Relaxed crystal structures

V(OH)2 (P-3m1), relaxed in r2SCAN+rVV10:
{"group": "P-3m1", "cell": {"a": 3.211, "c": 4.505}, "sites": [["V", "1a", 0, 0, 0], ["O", "2d", "1/3", "2/3", 0.2356], ["H", "2d", "1/3", "2/3", 0.4498]]}

MgV2O3 (P-3m1), relaxed in r2SCAN+rVV10:
{"group": "P-3m1", "cell": {"a": 2.963, "c": 7.552}, "sites": [["Mg", "1a", 0, 0, 0], ["O", "2d", "1/3", "2/3", 0.1566], ["V", "2d", "1/3", "2/3", 0.6699], ["O", "1b", 0, 0, 0.5]]}

MgV2O3 (C2/m), relaxed in r2SCAN+rVV10:
{"group": "C2/m", "cell": {"a": 4.975, "b": 3.072, "c": 15.05, "beta": 92.17}, "sites": [["Mg", "4i", 0.3222, 0, 0.4194], ["V", "4i", 0.0231, 0, 0.746], ["V", "4i", 0.3404, 0, 0.9152], ["O", "2a", 0, 0, 0], ["O", "2c", 0, 0, 0.5], ["O", "4i", 0.3194, 0, 0.1694], ["O", "4i", 0.3535, 0, 0.6593]]}

MgVO2 (P-3m1), relaxed in r2SCAN+rVV10:
{"group": "P-3m1", "cell": {"a": 2.971, "c": 14.936}, "sites": [["V", "1a", 0, 0, 0], ["O", "2d", "1/3", "2/3", 0.0855], ["V", "2d", "1/3", "2/3", 0.8289], ["O", "2c", 0, 0, 0.2586], ["Mg", "2d", "1/3", "2/3", 0.3378], ["O", "2d", "1/3", "2/3", 0.5811], ["Mg", "1b", 0, 0, 0.5]]}

MgVO2 (C2/m), relaxed in PBE+D3:
{"group": "C2/m", "cell": {"a": 4.943, "b": 3.054, "c": 14.939, "beta": 92.1}, "sites": [["Mg", "2a", 0, 0, 0], ["Mg", "4i", 0.3533, 0, 0.1633], ["V", "2c", 0, 0, 0.5], ["V", "4i", 0.3019, 0, 0.6691], ["O", "4i", 0.0276, 0, 0.2428], ["O", "4i", 0.3235, 0, 0.9184], ["O", "4i", 0.3449, 0, 0.4153]]}

LiVS2 (P-3m1), relaxed in r2SCAN+rVV10:
{"group": "P-3m1", "cell": {"a": 3.437, "c": 6.071}, "sites": [["V", "1a", 0, 0, 0], ["S", "2d", "1/3", "2/3", 0.2322], ["Li", "1b", 0, 0, 0.5]]}
